Relaxed structures from a DFT study of these cases:
- the reaction HfCl2* + F* + HCl(g) → HfCl3* + HF(g) at a top Hf atom (originally bonded to already come out onto the surface, 6.3 Å from its site, and has 6 F) on fluorinated monoclinic HfO2(-111), with 18.3 F per nm²
- the reaction HfCl3* + F* → Hf vacancy + HfFCl3(g) at a top Hf atom (originally bonded to already come out onto the surface, 6.3 Å from its site, and has 6 F) on fluorinated monoclinic HfO2(-111), with 18.3 F per nm²
- the reaction Hf* + 4 F* → Hf vacancy + HfF4(g) at a top Hf atom (originally bonded to already come out onto the surface, 6.3 Å from its site, and has 6 F) on fluorinated monoclinic HfO2(-111), with 18.3 F per nm²
- the reaction Hf* + 4 F* + 3 HCl(g) → Hf vacancy + HfFCl3(g) + 3 HF(g) at a top Hf atom (originally bonded to already come out onto the surface, 6.3 Å from its site, and has 6 F) on fluorinated monoclinic HfO2(-111), with 18.3 F per nm²
- the reaction HfCl2* + F* + SiCl4(g) → HfCl3* + SiFCl3(g) at a top Hf atom (originally bonded to already come out onto the surface, 6.3 Å from its site, and has 6 F) on fluorinated monoclinic HfO2(-111), with 18.3 F per nm²
- the reaction Hf* + 4 F* + 3 SiCl4(g) → Hf vacancy + HfFCl3(g) + 3 SiFCl3(g) at a top Hf atom (originally bonded to already come out onto the surface, 6.3 Å from its site, and has 6 F) on fluorinated monoclinic HfO2(-111), with 18.3 F per nm²
- a top Hf atom (originally bonded to already come out onto the surface, 6.3 Å from its site, and has 6 F) carrying 2 Cl (the surface has 2 F fewer) on fluorinated monoclinic HfO2(-111), with 18.3 F per nm²
- a top Hf atom (originally bonded to already come out onto the surface, 6.3 Å from its site, and has 6 F) carrying 3 Cl (the surface has 3 F fewer) on fluorinated monoclinic HfO2(-111), with 18.3 F per nm²

They can include metastable forms and reference structures, such as a clean host or a free molecule. Learned potentials proposed many of the starting structures, and made any amorphous part.

A slab (Cl3F45Hf36O48), relaxed in r2SCAN+rVV10 with the first 48 atoms held:
132
Lattice="11.8704 0 0 -4.9449 11.0328 0 0 0 30" pbc="T T F"
F 9.338 1.95 6.002
F 3.736 5.632 6
F -1.868 9.308 6
F 6.496 1.331 6.55
F 0.893 5.012 6.549
F 7.156 8.689 6.55
F 2.478 2.904 6.79
F 8.741 6.584 6.793
F 3.136 10.257 6.793
F -0.059 2.375 6.91
F 6.208 6.051 6.912
F 0.603 9.726 6.913
F 7.902 3.656 7.112
F 2.297 7.333 7.113
F -3.308 11.009 7.113
F 10.588 0.273 7.436
F 4.982 3.952 7.436
F -0.624 7.63 7.437
O 4.238 0.622 7.831
Hf 9.644 2.478 7.787
O -1.368 4.301 7.831
Hf 4.039 6.155 7.787
O 4.898 7.978 7.832
Hf -1.566 9.832 7.787
Hf 6.326 0.195 8.047
Hf 0.721 3.875 8.045
Hf 6.986 7.552 8.046
Hf 3.796 2.488 8.232
Hf -1.809 6.166 8.234
Hf 4.457 9.844 8.233
F 8.348 0.873 8.5
F 2.743 4.551 8.499
F -2.862 8.229 8.502
Hf 0.484 0.349 8.714
Hf 6.749 4.027 8.713
Hf 1.143 7.705 8.713
F 1.806 2.053 8.871
O 5.873 2.157 8.941
F 8.072 5.729 8.873
O 0.267 5.835 8.941
F 2.467 9.407 8.875
O 6.533 9.512 8.942
O -0.677 2.062 9.205
O 5.588 5.74 9.205
O -0.017 9.419 9.206
O 8.494 3.226 9.455
O 2.889 6.904 9.455
O -2.716 10.583 9.456
O 3.78 2.905 10.199
O -1.785 6.567 10.166
O 4.484 10.302 10.156
O 6.585 0.221 10.468
O 0.997 3.847 10.525
O 7.275 7.558 10.461
O 0.213 0.266 10.802
O 6.479 3.934 10.818
O 0.87 7.605 10.822
Hf 5.454 1.996 11.111
Hf -0.072 5.65 11.112
Hf 6.16 9.322 11.085
O 4.876 7.775 11.184
O 4.194 0.427 11.277
Hf -0.292 2.299 11.256
Hf 5.97 5.995 11.281
Hf 0.371 9.68 11.313
O -1.379 4.08 11.351
Hf 8.531 3.506 11.513
O 4.033 5.351 11.525
Hf 2.933 7.141 11.516
O -1.572 9.044 11.541
Hf -2.68 10.826 11.505
O 9.625 1.704 11.591
Hf 8.345 0.099 11.677
Hf -2.851 7.478 11.689
Hf 2.763 3.795 11.829
O 8.039 5.548 11.973
O 2.407 9.237 11.954
O 1.725 1.821 12.088
O 7.21 1.897 12.318
O 1.673 5.574 12.327
O -3.976 9.269 12.309
O -1.176 6.529 12.612
O 5.105 10.217 12.613
O 4.469 2.881 12.727
O 5.982 6.26 13.327
F -0.285 2.394 13.374
O 0.46 10.02 13.368
O 3.443 7.571 13.493
O 8.555 3.667 13.641
O -2.291 10.963 13.613
O -3.227 7.312 13.809
F 0.831 7.431 13.934
O 3.064 11.024 13.851
O 2.268 3.557 13.998
Hf 7.694 5.491 14.086
Hf 2.178 9.087 14.085
Hf 1.453 1.555 14.184
F -0.083 4.934 14.277
Hf 7.711 1.99 14.404
O -4.75 11.017 14.376
F 6.156 8.682 14.519
F 5.643 1.36 14.647
F 6.357 3.749 14.561
Hf -1.186 6.808 14.581
Hf -3.528 9.28 14.602
Hf 5.153 10.706 14.575
Hf 4.307 3.34 14.774
O 3.899 5.271 14.816
Hf 1.787 5.513 14.896
O -1.452 8.743 14.924
O 9.598 1.577 15.029
Hf 4.802 7.054 15.027
Hf -0.668 10.617 15.117
F 3.256 1.64 15.29
F 9.323 5.569 15.434
F 3.912 9.237 15.364
F 6.595 6.033 15.695
F 2.577 7.245 15.711
F 1.127 9.589 15.732
F -2.676 10.601 15.975
F 0.16 6.491 16.064
F 7.937 8.388 16.23
Cl 0.595 2.123 16.534
F 1.956 4.586 16.517
F 4.801 3.262 16.603
F 5.476 10.857 16.633
F 4.628 0.148 16.89
Cl 7.492 1.91 16.929
F 4.88 7.387 16.885
Hf 10.038 1.881 17.115
F 10.019 3.761 17.142
Cl 10.048 1.347 19.363

A slab (Cl3F45Hf36O48), relaxed in r2SCAN+rVV10 with the first 48 atoms held:
132
Lattice="11.8704 0 0 -4.9449 11.0328 0 0 0 30" pbc="T T F"
F 9.338 1.95 6.002
F 3.736 5.632 6
F -1.868 9.308 6
F 6.496 1.331 6.55
F 0.893 5.012 6.549
F 7.156 8.689 6.55
F 2.478 2.904 6.79
F 8.741 6.584 6.793
F 3.136 10.257 6.793
F -0.059 2.375 6.91
F 6.208 6.051 6.912
F 0.603 9.726 6.913
F 7.902 3.656 7.112
F 2.297 7.333 7.113
F -3.308 11.009 7.113
F 10.588 0.273 7.436
F 4.982 3.952 7.436
F -0.624 7.63 7.437
O 4.238 0.622 7.831
Hf 9.644 2.478 7.787
O -1.368 4.301 7.831
Hf 4.039 6.155 7.787
O 4.898 7.978 7.832
Hf -1.566 9.832 7.787
Hf 6.326 0.195 8.047
Hf 0.721 3.875 8.045
Hf 6.986 7.552 8.046
Hf 3.796 2.488 8.232
Hf -1.809 6.166 8.234
Hf 4.457 9.844 8.233
F 8.348 0.873 8.5
F 2.743 4.551 8.499
F -2.862 8.229 8.502
Hf 0.484 0.349 8.714
Hf 6.749 4.027 8.713
Hf 1.143 7.705 8.713
F 1.806 2.053 8.871
O 5.873 2.157 8.941
F 8.072 5.729 8.873
O 0.267 5.835 8.941
F 2.467 9.407 8.875
O 6.533 9.512 8.942
O -0.677 2.062 9.205
O 5.588 5.74 9.205
O -0.017 9.419 9.206
O 8.494 3.226 9.455
O 2.889 6.904 9.455
O -2.716 10.583 9.456
O 3.785 2.903 10.195
O -1.783 6.591 10.162
O 4.482 10.29 10.165
O 6.581 0.214 10.479
O 0.994 3.838 10.495
O 7.277 7.561 10.466
O 0.218 0.267 10.795
O 6.481 3.933 10.825
O 0.867 7.617 10.813
Hf 5.464 1.998 11.119
Hf -0.07 5.645 11.101
Hf 6.14 9.325 11.091
Hf -0.287 2.301 11.242
O 4.882 7.765 11.197
O 4.194 0.424 11.322
O -1.379 4.087 11.322
Hf 5.98 5.992 11.298
Hf 0.388 9.667 11.296
Hf 8.536 3.5 11.52
Hf 2.933 7.131 11.516
Hf -2.679 10.847 11.491
O 9.631 1.697 11.569
O 4.051 5.342 11.551
O -1.574 9.06 11.573
Hf 8.356 0.108 11.705
Hf -2.849 7.468 11.68
Hf 2.752 3.797 11.812
O 8.05 5.557 11.982
O 2.437 9.217 11.956
O 1.733 1.824 12.08
O 7.209 1.891 12.327
O 1.667 5.58 12.251
O -3.971 9.281 12.283
O -1.171 6.538 12.614
O 4.428 2.848 12.723
O 5.134 10.219 12.656
F -0.314 2.475 13.332
O 0.501 9.977 13.34
O 6.015 6.267 13.352
O 3.462 7.533 13.51
O 8.595 3.66 13.595
O -3.227 7.312 13.848
O -2.332 10.928 13.776
O 3.084 11.02 13.83
O 2.287 3.622 13.995
F 0.855 7.445 13.968
Hf 7.736 5.435 14.112
Hf 2.238 9.083 14.084
Hf 1.377 1.672 14.237
F 6.294 3.772 14.329
F -0.03 4.987 14.293
O 0.201 0.013 14.356
Hf 7.695 2.003 14.457
Hf -3.529 9.3 14.458
F 5.601 1.348 14.608
Hf -1.149 6.852 14.572
F 6.261 8.657 14.615
Hf 5.177 10.772 14.633
Hf 4.303 3.32 14.752
O -1.488 8.8 14.922
O 3.917 5.252 14.971
Hf 4.843 7.036 15.017
Hf -0.594 10.633 14.997
O 9.605 1.591 15.065
Hf 1.797 5.485 15.068
F 3.227 1.62 15.332
F 3.973 9.223 15.338
F -2.465 5.574 15.428
F 6.667 6.034 15.716
F 1.163 9.683 15.718
F 2.586 7.261 15.756
F 0.666 2.227 15.899
F 8.024 3.323 16.133
F 0.156 6.519 16.11
F 7.51 0.992 16.287
F -3.734 9.343 16.34
F 5.02 3.113 16.505
F 1.902 4.492 16.639
F 4.955 7.422 16.869
F -0.93 10.74 16.85
Hf 9.217 1.983 17.215
Cl 5.553 10.884 17.218
Cl -1.195 3.677 17.787
Cl 8.133 1.648 19.221

A slab (Cl3F45Hf36O48), relaxed in r2SCAN+rVV10 with the first 48 atoms held:
132
Lattice="11.8704 0 0 -4.9449 11.0328 0 0 0 30" pbc="T T F"
F 9.338 1.95 6.002
F 3.736 5.632 6
F -1.868 9.308 6
F 6.496 1.331 6.55
F 0.893 5.012 6.549
F 7.156 8.689 6.55
F 2.478 2.904 6.79
F 8.741 6.584 6.793
F 3.136 10.257 6.793
F -0.059 2.375 6.91
F 6.208 6.051 6.912
F 0.603 9.726 6.913
F 7.902 3.656 7.112
F 2.297 7.333 7.113
F -3.308 11.009 7.113
F 10.588 0.273 7.436
F 4.982 3.952 7.436
F -0.624 7.63 7.437
O 4.238 0.622 7.831
Hf 9.644 2.478 7.787
O -1.368 4.301 7.831
Hf 4.039 6.155 7.787
O 4.898 7.978 7.832
Hf -1.566 9.832 7.787
Hf 6.326 0.195 8.047
Hf 0.721 3.875 8.045
Hf 6.986 7.552 8.046
Hf 3.796 2.488 8.232
Hf -1.809 6.166 8.234
Hf 4.457 9.844 8.233
F 8.348 0.873 8.5
F 2.743 4.551 8.499
F -2.862 8.229 8.502
Hf 0.484 0.349 8.714
Hf 6.749 4.027 8.713
Hf 1.143 7.705 8.713
F 1.806 2.053 8.871
O 5.873 2.157 8.941
F 8.072 5.729 8.873
O 0.267 5.835 8.941
F 2.467 9.407 8.875
O 6.533 9.512 8.942
O -0.677 2.062 9.205
O 5.588 5.74 9.205
O -0.017 9.419 9.206
O 8.494 3.226 9.455
O 2.889 6.904 9.455
O -2.716 10.583 9.456
O 3.781 2.901 10.202
O -1.784 6.572 10.165
O 4.479 10.288 10.16
O 6.586 0.226 10.478
O 1.001 3.847 10.524
O 7.275 7.563 10.46
O 0.213 0.262 10.8
O 6.477 3.928 10.823
O 0.869 7.604 10.821
Hf 5.457 1.996 11.121
Hf -0.072 5.649 11.108
Hf 6.163 9.318 11.076
Hf -0.301 2.3 11.245
O 4.88 7.772 11.198
O 4.192 0.426 11.277
O -1.38 4.083 11.339
Hf 5.974 5.992 11.289
Hf 0.369 9.678 11.315
Hf 8.529 3.505 11.517
O 4.036 5.35 11.532
Hf 2.933 7.145 11.518
O -1.576 9.046 11.549
Hf -2.68 10.826 11.508
O 9.617 1.7 11.559
Hf 8.336 0.106 11.687
Hf -2.856 7.474 11.693
Hf 2.763 3.794 11.826
O 8.041 5.555 11.967
O 2.402 9.23 11.957
O 1.714 1.815 12.094
O 1.677 5.578 12.33
O -3.98 9.27 12.322
O 7.206 1.892 12.353
O -1.172 6.534 12.604
O 5.115 10.223 12.61
O 4.453 2.867 12.733
F -0.296 2.408 13.348
O 6.001 6.255 13.336
O 0.449 10.021 13.369
O 3.438 7.57 13.505
O 8.556 3.671 13.6
O -2.303 10.985 13.629
O -3.22 7.298 13.819
O 3.046 11 13.838
F 0.836 7.424 13.932
O 2.257 3.555 13.98
Hf 7.713 5.469 14.103
Hf 2.172 9.098 14.094
Hf 1.422 1.576 14.177
F -0.076 4.937 14.256
Hf 7.699 2.004 14.45
O -4.759 11.018 14.434
F 6.341 3.735 14.506
F 6.156 8.664 14.509
Hf -1.171 6.818 14.567
Hf -3.535 9.276 14.607
Hf 5.143 10.659 14.551
F 5.599 1.362 14.651
Hf 4.296 3.314 14.779
O 3.915 5.25 14.791
O 9.635 1.541 14.855
Hf 1.801 5.512 14.863
O -1.472 8.747 14.92
Hf 4.81 7.029 15.024
Hf -0.691 10.616 15.116
F 3.174 1.676 15.361
F 3.915 9.222 15.387
F -2.494 5.571 15.452
F 6.604 5.994 15.704
F 2.6 7.208 15.729
F 1.047 9.492 15.723
F -2.695 10.596 15.991
F 0.171 6.462 16.057
F 8.471 3.269 16.184
F 7.914 8.386 16.234
Cl 0.277 2.41 16.412
F 2.018 4.561 16.477
F 4.922 3.226 16.572
F 5.427 10.987 16.703
F 4.597 0.126 16.896
Cl 7.522 0.794 16.864
Hf 9.757 1.88 16.936
F 4.919 7.389 16.878
Cl 9.917 2.511 19.156

A slab (Cl3F45Hf36O48), relaxed in r2SCAN+rVV10 with the first 48 atoms held:
132
Lattice="11.8704 0 0 -4.9449 11.0328 0 0 0 30" pbc="T T F"
F 9.338 1.95 6.002
F 3.736 5.632 6
F -1.868 9.308 6
F 6.496 1.331 6.55
F 0.893 5.012 6.549
F 7.156 8.689 6.55
F 2.478 2.904 6.79
F 8.741 6.584 6.793
F 3.136 10.257 6.793
F -0.059 2.375 6.91
F 6.208 6.051 6.912
F 0.603 9.726 6.913
F 7.902 3.656 7.112
F 2.297 7.333 7.113
F -3.308 11.009 7.113
F 10.588 0.273 7.436
F 4.982 3.952 7.436
F -0.624 7.63 7.437
O 4.238 0.622 7.831
Hf 9.644 2.478 7.787
O -1.368 4.301 7.831
Hf 4.039 6.155 7.787
O 4.898 7.978 7.832
Hf -1.566 9.832 7.787
Hf 6.326 0.195 8.047
Hf 0.721 3.875 8.045
Hf 6.986 7.552 8.046
Hf 3.796 2.488 8.232
Hf -1.809 6.166 8.234
Hf 4.457 9.844 8.233
F 8.348 0.873 8.5
F 2.743 4.551 8.499
F -2.862 8.229 8.502
Hf 0.484 0.349 8.714
Hf 6.749 4.027 8.713
Hf 1.143 7.705 8.713
F 1.806 2.053 8.871
O 5.873 2.157 8.941
F 8.072 5.729 8.873
O 0.267 5.835 8.941
F 2.467 9.407 8.875
O 6.533 9.512 8.942
O -0.677 2.062 9.205
O 5.588 5.74 9.205
O -0.017 9.419 9.206
O 8.494 3.226 9.455
O 2.889 6.904 9.455
O -2.716 10.583 9.456
O 3.792 2.899 10.182
O -1.787 6.575 10.186
O 4.484 10.305 10.161
O 6.602 0.192 10.484
O 1.014 3.875 10.526
O 7.266 7.563 10.495
O 0.218 0.269 10.805
O 6.475 3.944 10.819
O 0.879 7.61 10.824
Hf 5.481 1.982 11.106
Hf -0.105 5.652 11.111
Hf 6.154 9.34 11.11
O 4.851 7.786 11.208
O 4.203 0.411 11.256
Hf -0.28 2.308 11.253
O -1.381 4.088 11.286
Hf 5.971 6.002 11.303
Hf 0.374 9.68 11.309
Hf 8.535 3.508 11.523
Hf 2.936 7.17 11.48
O -1.569 9.027 11.55
Hf -2.672 10.822 11.509
O 9.668 1.701 11.613
O 4.005 5.37 11.553
Hf 8.38 0.111 11.717
Hf -2.863 7.472 11.733
Hf 2.799 3.76 11.79
O 8.025 5.55 11.985
O 2.436 9.225 11.999
O 1.742 1.823 12.074
O 7.236 1.896 12.281
O -3.968 9.279 12.319
O 1.621 5.599 12.376
O 5.091 10.173 12.638
O 4.473 2.84 12.676
O -1.139 6.491 12.702
F -0.167 2.659 13.338
O 5.983 6.353 13.322
O 0.438 9.973 13.368
O 8.688 3.684 13.591
O 3.211 7.366 13.579
O -2.272 10.989 13.599
O -3.214 7.346 13.843
O 8.026 0.011 13.904
O 2.385 3.655 13.916
Hf 7.627 5.395 14.091
Hf 2.153 9.158 14.095
Hf 1.491 1.641 14.164
O 0.184 0.122 14.255
F 0.74 7.434 14.277
Hf 7.663 2.099 14.424
O 6.439 3.762 14.541
Hf 2.102 5.688 14.469
F 6.196 8.741 14.518
F 5.592 1.314 14.585
Hf -3.56 9.364 14.59
F 9.738 1.687 14.724
Hf -1.308 6.888 14.655
Hf 5.177 10.763 14.653
Hf 4.497 3.361 14.777
F 0.016 5.093 14.811
O 4.062 5.301 14.884
O -1.494 8.824 14.981
Hf 4.874 7.125 15.137
Hf -0.698 10.695 15.129
F 3.274 1.711 15.256
F 3.94 9.142 15.269
F 9.261 5.524 15.417
F 6.648 6.174 15.717
F 1.138 9.703 15.739
F 0.658 2.528 15.899
F 2.617 7.155 15.855
F -2.807 10.784 15.921
F 7.983 8.471 16.238
F 7.593 1.659 16.268
F 1.925 4.747 16.333
F 5.63 10.659 16.495
F 4.723 3.212 16.653
F 4.48 0.094 16.946
F 4.949 7.434 16.986
Hf 0.093 4.139 17.069
Cl -0.461 6.576 17.176
Cl 9.823 3.329 17.361
Cl 0.975 3.737 19.124

A slab (Cl3F45Hf36O48), relaxed in r2SCAN+rVV10 with the first 48 atoms held:
132
Lattice="11.8704 0 0 -4.9449 11.0328 0 0 0 30" pbc="T T F"
F 9.338 1.95 6.002
F 3.736 5.632 6
F -1.868 9.308 6
F 6.496 1.331 6.55
F 0.893 5.012 6.549
F 7.156 8.689 6.55
F 2.478 2.904 6.79
F 8.741 6.584 6.793
F 3.136 10.257 6.793
F -0.059 2.375 6.91
F 6.208 6.051 6.912
F 0.603 9.726 6.913
F 7.902 3.656 7.112
F 2.297 7.333 7.113
F -3.308 11.009 7.113
F 10.588 0.273 7.436
F 4.982 3.952 7.436
F -0.624 7.63 7.437
O 4.238 0.622 7.831
Hf 9.644 2.478 7.787
O -1.368 4.301 7.831
Hf 4.039 6.155 7.787
O 4.898 7.978 7.832
Hf -1.566 9.832 7.787
Hf 6.326 0.195 8.047
Hf 0.721 3.875 8.045
Hf 6.986 7.552 8.046
Hf 3.796 2.488 8.232
Hf -1.809 6.166 8.234
Hf 4.457 9.844 8.233
F 8.348 0.873 8.5
F 2.743 4.551 8.499
F -2.862 8.229 8.502
Hf 0.484 0.349 8.714
Hf 6.749 4.027 8.713
Hf 1.143 7.705 8.713
F 1.806 2.053 8.871
O 5.873 2.157 8.941
F 8.072 5.729 8.873
O 0.267 5.835 8.941
F 2.467 9.407 8.875
O 6.533 9.512 8.942
O -0.677 2.062 9.205
O 5.588 5.74 9.205
O -0.017 9.419 9.206
O 8.494 3.226 9.455
O 2.889 6.904 9.455
O -2.716 10.583 9.456
O 3.802 2.901 10.185
O -1.784 6.6 10.166
O 4.475 10.296 10.166
O 6.604 0.185 10.502
O 1.015 3.873 10.509
O 7.254 7.554 10.48
O 0.215 0.273 10.796
O 6.481 3.94 10.819
O 0.886 7.619 10.821
Hf 5.491 1.986 11.124
Hf -0.106 5.654 11.108
Hf 6.137 9.336 11.101
Hf -0.265 2.312 11.242
O 4.855 7.77 11.243
O 4.2 0.419 11.28
O -1.383 4.092 11.258
Hf 5.981 5.99 11.298
Hf 0.387 9.676 11.3
Hf 8.544 3.5 11.518
Hf 2.937 7.146 11.491
Hf -2.676 10.857 11.493
O 9.676 1.696 11.61
O 4.024 5.357 11.559
O -1.568 9.06 11.577
Hf 8.395 0.112 11.748
Hf -2.851 7.473 11.706
Hf 2.799 3.75 11.79
O 1.753 1.834 12.05
O 8.032 5.55 11.986
O 2.467 9.198 12.028
O 7.247 1.899 12.288
O 1.639 5.591 12.334
O -3.967 9.291 12.262
O -1.185 6.528 12.633
O 4.478 2.828 12.702
O 5.098 10.154 12.652
F -0.186 2.713 13.302
O 5.989 6.31 13.335
O 0.497 10.034 13.332
O 8.713 3.683 13.593
O 3.215 7.312 13.652
O -2.331 10.973 13.736
O 8.056 0.028 13.941
O 2.404 3.685 13.93
O -3.243 7.35 13.854
Hf 7.677 5.387 14.098
F 0.749 7.529 14.053
Hf 2.184 9.147 14.105
O 0.201 0.119 14.246
Hf 1.411 1.752 14.238
Hf -3.522 9.364 14.433
Hf 7.705 2.124 14.458
O 6.438 3.796 14.53
F 0.001 5.192 14.472
Hf 2.017 5.67 14.492
Hf -1.257 6.888 14.63
F 6.28 8.728 14.58
F 5.663 1.34 14.663
F 9.775 1.694 14.741
Hf 5.218 10.77 14.694
Hf 4.496 3.384 14.809
O -1.513 8.87 14.881
Hf -0.625 10.71 15.001
O 3.998 5.308 15.056
Hf 4.932 7.084 15.054
F 3.289 1.656 15.237
F 3.977 9.083 15.217
F 9.32 5.535 15.433
F 6.751 6.266 15.716
F 1.177 9.836 15.723
F 0.735 2.332 15.896
F 2.279 7.246 15.954
F 7.711 1.954 16.336
F -3.75 9.512 16.298
F 1.601 4.958 16.359
F -0.276 6.879 16.407
F 5.458 10.664 16.556
F 4.784 3.089 16.651
F -1.018 10.762 16.836
F 4.872 7.401 16.903
Hf 1.287 6.414 17.907
Cl 1.185 8.596 18.662
Cl 3.22 5.644 18.894
Cl -0.343 5.278 19.07

A slab (Cl3F45Hf36O48), relaxed in r2SCAN+rVV10 with the first 48 atoms held:
132
Lattice="11.8704 0 0 -4.9449 11.0328 0 0 0 30" pbc="T T F"
F 9.338 1.95 6.002
F 3.736 5.632 6
F -1.868 9.308 6
F 6.496 1.331 6.55
F 0.893 5.012 6.549
F 7.156 8.689 6.55
F 2.478 2.904 6.79
F 8.741 6.584 6.793
F 3.136 10.257 6.793
F -0.059 2.375 6.91
F 6.208 6.051 6.912
F 0.603 9.726 6.913
F 7.902 3.656 7.112
F 2.297 7.333 7.113
F -3.308 11.009 7.113
F 10.588 0.273 7.436
F 4.982 3.952 7.436
F -0.624 7.63 7.437
O 4.238 0.622 7.831
Hf 9.644 2.478 7.787
O -1.368 4.301 7.831
Hf 4.039 6.155 7.787
O 4.898 7.978 7.832
Hf -1.566 9.832 7.787
Hf 6.326 0.195 8.047
Hf 0.721 3.875 8.045
Hf 6.986 7.552 8.046
Hf 3.796 2.488 8.232
Hf -1.809 6.166 8.234
Hf 4.457 9.844 8.233
F 8.348 0.873 8.5
F 2.743 4.551 8.499
F -2.862 8.229 8.502
Hf 0.484 0.349 8.714
Hf 6.749 4.027 8.713
Hf 1.143 7.705 8.713
F 1.806 2.053 8.871
O 5.873 2.157 8.941
F 8.072 5.729 8.873
O 0.267 5.835 8.941
F 2.467 9.407 8.875
O 6.533 9.512 8.942
O -0.677 2.062 9.205
O 5.588 5.74 9.205
O -0.017 9.419 9.206
O 8.494 3.226 9.455
O 2.889 6.904 9.455
O -2.716 10.583 9.456
O 3.804 2.913 10.183
O -1.79 6.591 10.167
O 4.468 10.28 10.177
O 6.612 0.18 10.499
O 1.009 3.877 10.502
O 7.253 7.562 10.494
O 0.21 0.267 10.801
O 6.477 3.938 10.819
O 0.891 7.624 10.817
Hf 5.486 1.982 11.12
Hf -0.112 5.654 11.099
Hf 6.153 9.34 11.119
O 4.199 0.419 11.23
Hf -0.27 2.312 11.243
O -1.381 4.085 11.281
Hf 5.981 5.992 11.298
O 4.854 7.781 11.267
Hf 0.374 9.678 11.278
Hf 8.538 3.496 11.52
Hf 2.936 7.154 11.496
O -1.566 9.052 11.547
Hf -2.686 10.85 11.498
O 9.663 1.692 11.601
O 4.02 5.366 11.566
Hf -2.857 7.485 11.727
Hf 8.389 0.107 11.755
Hf 2.792 3.752 11.784
O 1.735 1.852 12.042
O 8.027 5.543 11.985
O 2.433 9.203 12.081
O 7.239 1.89 12.294
O 1.636 5.597 12.332
O -3.961 9.291 12.317
O -1.186 6.512 12.625
O 4.47 2.821 12.701
O 5.113 10.194 12.663
F -0.208 2.617 13.33
O 5.985 6.298 13.334
O 0.449 10.082 13.328
O 8.715 3.669 13.597
O -2.275 11.006 13.584
O 3.206 7.326 13.667
O -3.234 7.333 13.845
O 2.401 3.693 13.927
O 8.032 0.017 13.963
F 0.733 7.527 14.016
Hf 7.677 5.382 14.098
Hf 1.437 1.721 14.241
Hf 2.139 9.148 14.151
O 0.252 0.072 14.378
Hf 7.7 2.113 14.461
O 6.437 3.778 14.508
F 0.005 5.176 14.476
Hf 2.015 5.68 14.482
F 6.243 8.732 14.512
Hf -1.274 6.848 14.614
Hf -3.502 9.342 14.601
F 5.656 1.318 14.693
Hf 5.221 10.75 14.697
F 9.767 1.669 14.788
Hf 4.5 3.413 14.792
O -1.44 8.834 14.791
Hf -0.707 10.714 14.878
Hf 4.944 7.093 15.044
O 3.979 5.328 15.066
F 3.345 1.679 15.213
F 3.946 9.098 15.229
F 9.303 5.507 15.442
F 6.692 6.178 15.719
F 1.019 9.873 15.752
F 0.807 2.382 15.889
F 2.206 7.334 15.934
F -2.47 10.65 16.026
F 7.689 1.96 16.345
F 8.039 8.493 16.262
F 1.605 5.024 16.379
F -0.315 6.883 16.408
F 4.778 3.105 16.642
F 5.535 10.558 16.551
F 4.853 7.42 16.89
Hf 1.239 6.473 17.899
Cl 1.022 8.667 18.641
Cl 3.189 5.806 18.927
Cl -0.347 5.292 19.077
